Relaxed structures: P-3m1 SrMg2N2(0001) on C2/m As2Te3(001)

8 cells of SrMg2N2(0001) on 3 of As2Te3(001), with [14-50] along [1-30]; the film is strained by +1.7% and −3.3% in the plane and +0.7% along its normal. The learned potential PET-MAD placed the film on the substrate, for up to three pairs of terminations. DFT then relaxed up to 6 Å on each side of the interface, with the rest of the substrate held and the rest of the film rigid, and the same atoms of each slab alone.

The interface (36 As, 48 Mg, 48 N, 24 Sr and 54 Te atoms), relaxed in r2SCAN+rVV10:
210
Lattice="-6.0325 -7.3267 0 6.0325 -7.3267 0 0 0 61.44" pbc="T T F"
As -1.996 -7.676 6.518
As 2.025 -7.676 6.518
As 0.014 -0.349 6.518
Te 0.003 -12.551 7.365
Te -2.008 -5.224 7.365
Te 2.014 -5.224 7.365
Te -4.007 -8.746 7.955
Te 0.014 -8.746 7.955
Te 4.036 -8.746 7.955
As -4.025 -6.027 9.334
As -0.003 -6.027 9.334
As 4.018 -6.027 9.334
Te -2.01 -10.848 10.431
Te 2.012 -10.848 10.431
Te 0.001 -3.521 10.431
Te -0.002 -14.357 11.087
Te -2.012 -7.03 11.087
Te 2.009 -7.03 11.087
As 0 -11.829 12.183
As -2.011 -4.503 12.183
As 2.011 -4.503 12.183
Te -4.022 -9.211 13.643
Te 0 -9.211 13.643
Te 4.022 -9.211 13.643
Te -4.022 -5.407 14.114
Te 0 -5.407 14.114
Te 4.022 -5.407 14.114
As -2.011 -10.3 15.14
As 2.011 -10.3 15.14
As 0 -2.974 15.14
As 0 -14.109 16.394
As -2.011 -6.782 16.394
As 2.011 -6.782 16.394
Te 0 -11.675 17.421
Te -2.011 -4.349 17.421
Te 2.011 -4.349 17.421
Te -4.022 -7.872 17.892
Te 0 -7.872 17.892
Te 4.022 -7.872 17.892
As -4.022 -5.253 19.352
As 0 -5.253 19.352
As 4.022 -5.253 19.352
Te -2.011 -10.048 20.437
Te 2.011 -10.048 20.437
Te 0 -2.721 20.437
Te 0 -13.552 21.087
Te -2.011 -6.225 21.087
Te 2.011 -6.225 21.087
As 0 -11.02 22.173
As -2.011 -3.693 22.173
As 2.011 -3.693 22.173
Te -4.022 -8.401 23.632
Te 0 -8.401 23.632
Te 4.022 -8.401 23.632
Te -2.011 -11.924 24.104
Te 2.011 -11.924 24.104
Te 0 -4.597 24.104
As -2.011 -9.491 25.13
As 2.011 -9.491 25.13
As 0 -2.164 25.13
As 0 -13.299 26.384
As -2.011 -5.972 26.384
As 2.011 -5.972 26.384
Te 0 -10.866 27.41
Te -2.011 -3.539 27.41
Te 2.011 -3.539 27.41
Te -4.022 -7.062 27.882
Te 0 -7.062 27.882
Te 4.022 -7.062 27.882
As -2.011 -11.77 29.342
As 2.011 -11.77 29.342
As 0 -4.443 29.342
Te 2.014 -9.254 30.434
Te -2.013 -9.272 30.473
Te 0 -1.939 30.464
Te 0.048 -12.737 31.083
Te -2.041 -5.409 31.073
Te 1.982 -5.393 31.118
As -2.008 -2.878 32.145
As -0.005 -10.251 32.176
As 2.006 -2.961 32.229
Te 4.048 -7.46 33.222
Te -0.065 -7.471 33.404
Te -4.006 -7.434 33.902
Te -1.988 -11.171 34.152
Te 2.01 -10.852 34.337
Te -0.011 -3.724 34.262
As 2.068 -8.301 34.85
As -1.885 -8.682 34.937
As -0.183 -1.226 34.952
Mg -1.125 -12.337 37.392
Mg 1.897 -10.549 37.388
Mg 1.901 -6.862 37.417
Mg -4.123 -6.837 37.38
Mg -1.106 -4.998 37.393
Mg 1.899 -3.223 37.398
Mg -1.123 -8.67 37.482
Mg 4.879 -8.681 37.465
N 0.916 -1.371 38.043
N 0.891 -12.362 38.068
N -2.123 -10.516 38.106
N 0.901 -8.694 38.086
N -2.113 -6.825 38.086
N 3.916 -6.845 38.084
N 0.908 -5.033 38.069
N -2.117 -3.187 38.102
Sr -0.11 -14.171 39.783
Sr -0.111 -10.532 39.791
Sr -3.141 -8.684 39.8
Sr 2.886 -8.695 39.808
Sr -0.114 -6.837 39.799
Sr -3.13 -5.021 39.779
Sr 2.906 -5.025 39.79
Sr -0.11 -3.2 39.796
N -1.159 -12.351 41.614
N 1.853 -10.517 41.618
N -1.165 -8.685 41.611
N 4.871 -8.688 41.61
N -4.179 -6.856 41.614
N 1.854 -6.855 41.618
N -1.158 -5.023 41.614
N 1.854 -3.189 41.616
Mg 0.882 -12.351 42.161
Mg -2.136 -10.518 42.158
Mg 0.875 -8.686 42.161
Mg -2.137 -6.853 42.159
Mg 3.898 -6.855 42.158
Mg 0.883 -5.022 42.164
Mg -2.136 -3.194 42.159
Mg 0.877 -1.359 42.162
Mg -1.178 -12.35 43.836
Mg 1.838 -10.518 43.836
Mg -1.178 -8.686 43.836
Mg 4.854 -8.686 43.836
Mg -4.195 -6.855 43.836
Mg 1.838 -6.855 43.836
Mg -1.178 -5.023 43.836
Mg 1.838 -3.191 43.836
N 0.861 -12.35 44.4
N -2.155 -10.518 44.4
N 0.861 -8.687 44.4
N -2.155 -6.855 44.4
N 3.877 -6.855 44.4
N 0.861 -5.023 44.4
N -2.155 -3.192 44.4
N 0.861 -1.36 44.4
Sr -0.155 -14.182 46.191
Sr -0.155 -10.518 46.191
Sr -3.171 -8.687 46.191
Sr 2.861 -8.686 46.191
Sr -0.155 -6.855 46.191
Sr -3.171 -5.023 46.191
Sr 2.861 -5.023 46.191
Sr -0.155 -3.191 46.191
N -1.171 -12.35 47.98
N 1.846 -10.518 47.98
N -1.17 -8.686 47.98
N 4.862 -8.686 47.98
N -4.187 -6.855 47.98
N 1.846 -6.855 47.98
N -1.17 -5.023 47.98
N 1.846 -3.191 47.98
Mg 0.869 -12.35 48.544
Mg -2.147 -10.518 48.544
Mg 0.869 -8.687 48.544
Mg -2.147 -6.855 48.544
Mg 3.885 -6.855 48.544
Mg 0.869 -5.023 48.544
Mg -2.147 -3.192 48.544
Mg 0.869 -1.36 48.544
Mg -1.178 -12.35 50.212
Mg 1.838 -10.518 50.212
Mg -1.178 -8.686 50.212
Mg 4.854 -8.686 50.212
Mg -4.195 -6.855 50.212
Mg 1.838 -6.855 50.212
Mg -1.178 -5.023 50.212
Mg 1.838 -3.191 50.212
N 0.862 -12.35 50.76
N -2.154 -10.518 50.76
N 0.862 -8.687 50.76
N -2.155 -6.855 50.76
N 3.878 -6.855 50.76
N 0.862 -5.023 50.76
N -2.154 -3.192 50.76
N 0.862 -1.36 50.76
Sr -0.169 -14.176 52.565
Sr -0.169 -10.512 52.565
Sr -3.185 -8.681 52.565
Sr 2.847 -8.681 52.565
Sr -0.169 -6.849 52.565
Sr -3.185 -5.017 52.565
Sr 2.847 -5.017 52.565
Sr -0.169 -3.186 52.565
N -1.194 -12.352 54.339
N 1.822 -10.52 54.339
N -1.194 -8.689 54.339
N 4.839 -8.689 54.339
N -4.21 -6.857 54.339
N 1.822 -6.857 54.339
N -1.194 -5.025 54.339
N 1.822 -3.194 54.339
Mg 0.828 -12.352 54.931
Mg -2.188 -10.52 54.931
Mg 0.828 -8.688 54.931
Mg -2.188 -6.857 54.931
Mg 3.844 -6.857 54.931
Mg 0.828 -5.025 54.931
Mg -2.188 -3.193 54.931
Mg 0.828 -1.362 54.931

The strained slab of P-3m1 SrMg2N2(0001) alone (48 Mg, 48 N and 24 Sr atoms), relaxed in r2SCAN+rVV10:
120
Lattice="-6.0325 -7.3267 0 6.0325 -7.3267 0 0 0 30.72" pbc="T T F"
Mg -1.126 -12.349 6.625
Mg 1.889 -10.517 6.625
Mg -1.127 -8.687 6.626
Mg 4.906 -8.686 6.625
Mg -4.143 -6.855 6.625
Mg 1.89 -6.855 6.625
Mg -1.126 -5.023 6.625
Mg 1.889 -3.191 6.626
N 0.896 -12.349 7.221
N -2.12 -10.518 7.221
N 0.896 -8.686 7.221
N -2.12 -6.854 7.221
N 3.912 -6.854 7.221
N 0.896 -5.023 7.221
N -2.12 -3.191 7.221
N 0.896 -1.359 7.221
Sr -0.127 -14.181 8.986
Sr -0.127 -10.517 8.988
Sr -3.143 -8.685 8.988
Sr 2.889 -8.685 8.988
Sr -0.127 -6.854 8.986
Sr -3.143 -5.022 8.986
Sr 2.889 -5.022 8.986
Sr -0.127 -3.191 8.988
N -1.166 -12.349 10.775
N 1.85 -10.517 10.775
N -1.166 -8.686 10.775
N 4.867 -8.686 10.775
N -4.182 -6.854 10.775
N 1.851 -6.854 10.775
N -1.166 -5.022 10.775
N 1.85 -3.19 10.775
Mg 0.871 -12.349 11.338
Mg -2.145 -10.517 11.338
Mg 0.871 -8.685 11.338
Mg -2.145 -6.854 11.338
Mg 3.887 -6.854 11.338
Mg 0.871 -5.022 11.338
Mg -2.145 -3.191 11.338
Mg 0.871 -1.359 11.338
Mg -1.184 -12.348 13.006
Mg 1.832 -10.517 13.006
Mg -1.184 -8.685 13.006
Mg 4.848 -8.685 13.006
Mg -4.201 -6.854 13.006
Mg 1.832 -6.853 13.006
Mg -1.184 -5.022 13.006
Mg 1.832 -3.19 13.006
N 0.855 -12.349 13.569
N -2.161 -10.517 13.569
N 0.855 -8.685 13.569
N -2.161 -6.854 13.569
N 3.871 -6.854 13.569
N 0.855 -5.022 13.569
N -2.161 -3.19 13.569
N 0.855 -1.359 13.569
Sr -0.161 -14.18 15.361
Sr -0.161 -10.517 15.361
Sr -3.177 -8.685 15.361
Sr 2.855 -8.685 15.361
Sr -0.161 -6.854 15.361
Sr -3.177 -5.022 15.361
Sr 2.855 -5.022 15.361
Sr -0.161 -3.19 15.361
N -1.177 -12.348 17.15
N 1.84 -10.517 17.15
N -1.177 -8.685 17.15
N 4.856 -8.685 17.15
N -4.193 -6.853 17.15
N 1.84 -6.853 17.15
N -1.177 -5.022 17.15
N 1.84 -3.19 17.15
Mg 0.863 -12.349 17.713
Mg -2.153 -10.517 17.713
Mg 0.863 -8.686 17.713
Mg -2.153 -6.854 17.713
Mg 3.879 -6.854 17.713
Mg 0.863 -5.022 17.713
Mg -2.153 -3.191 17.713
Mg 0.863 -1.359 17.713
Mg -1.184 -12.348 19.381
Mg 1.832 -10.517 19.381
Mg -1.184 -8.685 19.381
Mg 4.848 -8.685 19.381
Mg -4.201 -6.854 19.381
Mg 1.832 -6.853 19.381
Mg -1.184 -5.022 19.381
Mg 1.832 -3.19 19.381
N 0.856 -12.349 19.93
N -2.161 -10.517 19.93
N 0.856 -8.685 19.93
N -2.161 -6.854 19.93
N 3.872 -6.854 19.93
N 0.856 -5.022 19.93
N -2.161 -3.19 19.93
N 0.856 -1.359 19.93
Sr -0.175 -14.174 21.734
Sr -0.175 -10.511 21.734
Sr -3.191 -8.68 21.734
Sr 2.841 -8.679 21.734
Sr -0.175 -6.848 21.734
Sr -3.191 -5.016 21.734
Sr 2.841 -5.016 21.734
Sr -0.175 -3.184 21.734
N -1.2 -12.351 23.509
N 1.816 -10.519 23.509
N -1.2 -8.687 23.509
N 4.833 -8.687 23.509
N -4.216 -6.856 23.509
N 1.816 -6.856 23.509
N -1.2 -5.024 23.509
N 1.816 -3.192 23.509
Mg 0.822 -12.35 24.101
Mg -2.194 -10.519 24.101
Mg 0.822 -8.687 24.101
Mg -2.194 -6.855 24.101
Mg 3.838 -6.855 24.101
Mg 0.822 -5.024 24.101
Mg -2.194 -3.192 24.101
Mg 0.822 -1.36 24.101
